ScTiNi (Pnma)

The starting structure is a guess, made by putting other elements into another crystal's structure, and relaxing or resizing it with learned potentials.

How was it computed?
Our DFT code relaxed the cell in r2SCAN, with our DFT code's soft PAW datasets, plane waves to 500 eV, Gaussian smearing of 0.1 eV. That geometry also served for the hybrid HSE06 (our DFT code). A copy was also relaxed with PBEsol (our DFT code).

Computing times, on virtual CPUs of a shared AMD EPYC server
Method | k-points | One run
r2SCAN (our DFT code) | 5×7×4 | 80 s on 1 CPU
r2SCAN (VASP) | 5×7×4 | not given
PBEsol (our DFT code) | 5×7×4 | 50 s on 1 CPU
r2SCAN+rVV10 (our DFT code) | 5×7×4 | 50 s on 1 CPU
HSE06 (our DFT code) | 5×7×4 | 69 s on 6 CPUs
HISS (our DFT code) | 5×7×4 | 97 s on 6 CPUs
One run is the wall time to compute the 12-atom cell from scratch, at fixed geometry with those k-points, plus any analysis of its bands, orbitals and charges, which differs between methods.

The properties listed below are for a state with no moment on Ni. HSE06 tends to make a metal's bands too wide and its moments too large, so a GGA is often nearer to measurement. The density of states is a broadened average over interpolated bands, and can be 20% or more from the value at the Fermi level itself.

What does the calculation predict?
Property | Method and value
Formation energy (eV/atom) | r2SCAN gives −0.374, PBEsol gives −0.366
Volume per atom (Å³) | r2SCAN gives 16.73, PBEsol gives 16.30
Bulk modulus (GPa) | PBEsol gives 114
Density of states within 0.4 eV of E_F (states/eV per atom) | r2SCAN gives 0.73, HSE06 gives 0.46, PBEsol gives 0.86
Shear modulus (GPa) | PBEsol gives 40
Debye temperature from elasticity (K) | PBEsol gives 369

It has no band gap in r2SCAN, and the states at the Fermi level are mainly Ti d and Sc d. It has none in HSE06 or HISS either.

What is known of its stability?
At 0 K, PBEsol finds no imaginary vibration at the zone centre.

Where are the atoms?
The crystal is orthorhombic (Pnma). Its primitive cell in extended XYZ format, in Å:
12
Lattice="6.2748 0 0 0 4.3347 0 0 0 7.3795" pbc="T T T"
Sc 3.261 1.084 5.008
Sc 3.014 3.251 2.372
Sc 6.151 3.251 1.318
Sc 0.124 1.084 6.062
Ti 4.034 1.084 0.61
Ti 2.241 3.251 6.77
Ti 5.378 3.251 4.3
Ti 0.897 1.084 3.08
Ni 4.838 1.084 2.993
Ni 1.437 3.251 4.386
Ni 4.574 3.251 6.683
Ni 1.7 1.084 0.696